Relaxed surfaces of FeNi15Cu4 (P21/m)

Miller indices refer to the conventional cell with roughly a = 7.0 Å, b = 7.0 Å, c = 17.5 Å, beta = 90.0°. A slab's termination, or an adsorbate's site, needn't be the most stable one. Unless it was free, the lattice is the bulk crystal's, which may come from another functional.

A (001) slab (16 Cu, 4 Fe and 60 Ni atoms, net moment 48.2 μB), relaxed in RPBE:
80
Lattice="7.1729 0 0 0 7.1592 0 0 0 30.1877" pbc="T T F"
Cu 2.717 3.584 7.107
Cu 6.246 3.583 7.1
Cu 0.9 5.369 7.092
Cu 4.477 5.369 7.116
Cu 2.717 7.155 7.107
Cu 6.246 7.156 7.1
Ni 4.482 1.79 7.204
Fe 0.893 1.79 7.253
Ni 0.893 0 8.873
Ni 4.483 0.007 8.911
Ni 2.689 1.79 8.878
Ni 6.276 1.79 8.881
Ni 0.893 3.579 8.873
Ni 4.483 3.573 8.911
Ni 2.683 5.369 8.915
Ni 6.278 5.369 8.887
Ni 2.682 0.001 10.659
Ni 6.278 0.002 10.652
Ni 0.89 1.79 10.656
Ni 4.484 1.79 10.675
Ni 2.682 3.578 10.659
Ni 6.278 3.578 10.652
Ni 0.89 5.369 10.662
Ni 4.485 5.369 10.657
Ni 0.883 0.003 12.411
Ni 4.492 0.001 12.416
Ni 2.685 1.79 12.413
Fe 6.273 1.79 12.421
Ni 0.883 3.576 12.411
Ni 4.492 3.579 12.416
Ni 2.686 5.369 12.402
Ni 6.279 5.369 12.411
Cu 2.682 0 14.202
Ni 0.868 1.79 14.19
Ni 4.506 1.79 14.189
Cu 2.682 3.58 14.202
Ni 6.285 3.584 14.195
Ni 0.867 5.369 14.197
Ni 4.506 5.369 14.172
Ni 6.285 7.154 14.195
Ni 0.878 0.005 15.993
Cu 4.481 0 15.986
Ni 2.657 1.79 16.016
Ni 6.296 1.79 15.99
Ni 0.878 3.575 15.993
Cu 4.481 3.579 15.986
Ni 2.657 5.369 15.998
Ni 6.295 5.369 15.998
Ni 0.884 1.79 17.777
Ni 4.477 1.79 17.786
Ni 2.671 3.581 17.772
Ni 6.28 3.583 17.776
Fe 0.89 5.369 17.767
Ni 4.478 5.369 17.775
Ni 2.671 7.158 17.772
Ni 6.28 7.156 17.776
Ni 2.678 1.79 19.531
Ni 6.273 1.79 19.525
Ni 0.885 3.581 19.536
Ni 4.481 3.581 19.528
Ni 2.679 5.369 19.513
Ni 6.273 5.369 19.532
Ni 0.885 7.158 19.536
Ni 4.481 7.158 19.528
Ni 6.27 0 21.315
Ni 0.885 1.79 21.301
Ni 4.479 1.79 21.273
Ni 2.68 3.586 21.276
Ni 6.27 3.58 21.315
Ni 0.887 5.369 21.306
Ni 4.474 5.369 21.309
Ni 2.68 7.153 21.276
Fe 6.27 5.369 22.935
Ni 2.681 5.369 22.984
Cu 0.917 0.003 23.088
Cu 4.446 0.004 23.081
Cu 2.686 1.79 23.071
Cu 6.263 1.79 23.096
Cu 0.917 3.577 23.088
Cu 4.446 3.575 23.081

A (001) slab with O added as an adsorbate (16 Cu, 4 Fe, 60 Ni and 1 O atoms, net moment 47.6 μB), relaxed in RPBE with the first 64 atoms held:
81
Lattice="0 7.1592 0 -7.1729 0 0 0 0 30.1877" pbc="T T F"
Cu -0.927 3.583 5.85
Cu -6.273 5.369 5.842
Cu -0.927 7.156 5.85
Cu -4.456 3.584 5.857
Cu -2.696 5.369 5.866
Cu -4.456 7.155 5.857
Fe -6.279 1.79 6.003
Ni -2.691 1.79 5.954
Ni -6.28 0 7.623
Ni -4.484 1.79 7.628
Ni -0.897 1.79 7.631
Ni -6.28 3.579 7.623
Ni -0.895 5.369 7.637
Ni -2.69 0.007 7.661
Ni -2.69 3.573 7.661
Ni -4.489 5.369 7.665
Ni -4.491 0.001 9.409
Ni -0.894 0.002 9.402
Ni -6.283 1.79 9.406
Ni -2.689 1.79 9.425
Ni -4.491 3.578 9.409
Ni -0.894 3.578 9.402
Ni -6.283 5.369 9.412
Ni -2.688 5.369 9.407
Ni -6.29 0.003 11.161
Ni -2.68 0.001 11.166
Ni -4.488 1.79 11.163
Fe -0.9 1.79 11.171
Ni -6.29 3.576 11.161
Ni -2.68 3.579 11.166
Ni -4.487 5.369 11.152
Ni -0.894 5.369 11.161
Ni -6.305 1.79 12.94
Ni -2.667 1.79 12.939
Ni -0.888 3.584 12.945
Ni -6.305 5.369 12.947
Ni -2.667 5.369 12.922
Ni -0.888 7.154 12.945
Cu -4.491 0 12.952
Cu -4.491 3.58 12.952
Ni -6.295 0.005 14.743
Cu -2.692 0 14.736
Ni -0.877 1.79 14.74
Ni -6.295 3.575 14.743
Cu -2.692 3.579 14.736
Ni -4.516 5.369 14.748
Ni -0.878 5.369 14.748
Ni -4.516 1.79 14.766
Ni -6.288 1.79 16.527
Ni -2.696 1.79 16.536
Ni -4.502 3.581 16.522
Ni -0.893 3.583 16.526
Fe -6.283 5.369 16.517
Ni -2.694 5.369 16.525
Ni -4.502 7.158 16.522
Ni -0.893 7.156 16.526
Ni -4.495 1.79 18.281
Ni -0.9 1.79 18.275
Ni -6.288 3.581 18.286
Ni -2.692 3.581 18.278
Ni -4.494 5.369 18.263
Ni -0.9 5.369 18.282
Ni -6.288 7.158 18.286
Ni -2.692 7.158 18.278
Ni -2.69 1.79 20.012
Ni -4.493 3.591 20.022
Ni -6.283 5.369 19.974
Ni -4.493 7.147 20.022
Ni -6.287 1.79 20.079
Ni -0.903 3.595 20.062
Ni -2.712 5.369 20.088
Ni -0.903 7.143 20.062
Cu -4.409 1.79 21.809
Cu -0.984 1.79 21.833
Cu -2.722 3.631 21.824
Ni -4.594 5.369 21.81
Fe -0.786 5.369 21.755
Cu -2.722 7.107 21.824
Cu -6.258 0.121 21.897
Cu -6.258 3.459 21.897
O -6.308 5.369 22.741

A (001) slab with CO added as an adsorbate (1 C, 16 Cu, 4 Fe, 60 Ni and 1 O atoms, net moment 46.5 μB), relaxed in RPBE with the first 64 atoms held:
82
Lattice="0 7.1592 0 -7.1729 0 0 0 0 30.1877" pbc="T T F"
Cu -0.927 3.583 5.85
Cu -6.273 5.369 5.842
Cu -0.927 7.156 5.85
Cu -4.456 3.584 5.857
Cu -2.696 5.369 5.866
Cu -4.456 7.155 5.857
Fe -6.279 1.79 6.003
Ni -2.691 1.79 5.954
Ni -6.28 0 7.623
Ni -4.484 1.79 7.628
Ni -0.897 1.79 7.631
Ni -6.28 3.579 7.623
Ni -0.895 5.369 7.637
Ni -2.69 0.007 7.661
Ni -2.69 3.573 7.661
Ni -4.489 5.369 7.665
Ni -4.491 0.001 9.409
Ni -0.894 0.002 9.402
Ni -6.283 1.79 9.406
Ni -2.689 1.79 9.425
Ni -4.491 3.578 9.409
Ni -0.894 3.578 9.402
Ni -6.283 5.369 9.412
Ni -2.688 5.369 9.407
Ni -6.29 0.003 11.161
Ni -2.68 0.001 11.166
Ni -4.488 1.79 11.163
Fe -0.9 1.79 11.171
Ni -6.29 3.576 11.161
Ni -2.68 3.579 11.166
Ni -4.487 5.369 11.152
Ni -0.894 5.369 11.161
Ni -6.305 1.79 12.94
Ni -2.667 1.79 12.939
Ni -0.888 3.584 12.945
Ni -6.305 5.369 12.947
Ni -2.667 5.369 12.922
Ni -0.888 7.154 12.945
Cu -4.491 0 12.952
Cu -4.491 3.58 12.952
Ni -6.295 0.005 14.743
Cu -2.692 0 14.736
Ni -0.877 1.79 14.74
Ni -6.295 3.575 14.743
Cu -2.692 3.579 14.736
Ni -4.516 5.369 14.748
Ni -0.878 5.369 14.748
Ni -4.516 1.79 14.766
Ni -6.288 1.79 16.527
Ni -2.696 1.79 16.536
Ni -4.502 3.581 16.522
Ni -0.893 3.583 16.526
Fe -6.283 5.369 16.517
Ni -2.694 5.369 16.525
Ni -4.502 7.158 16.522
Ni -0.893 7.156 16.526
Ni -4.495 1.79 18.281
Ni -0.9 1.79 18.275
Ni -6.288 3.581 18.286
Ni -2.692 3.581 18.278
Ni -4.494 5.369 18.263
Ni -0.9 5.369 18.282
Ni -6.288 7.158 18.286
Ni -2.692 7.158 18.278
Ni -2.692 1.79 20.027
Ni -4.493 3.58 20.031
Ni -0.903 3.591 20.045
Ni -6.295 5.369 20.045
Ni -2.691 5.369 20.046
Ni -0.903 7.148 20.044
Ni -4.493 7.158 20.031
Ni -6.29 1.79 20.054
Ni -4.492 5.37 21.705
Cu -4.487 1.789 21.819
Cu -0.909 1.79 21.824
Cu -6.272 3.586 21.842
Cu -2.711 3.585 21.837
Fe -0.908 5.369 21.787
Cu -6.273 7.152 21.842
Cu -2.71 7.154 21.837
C -0.947 5.364 23.597
O -0.968 5.362 24.764
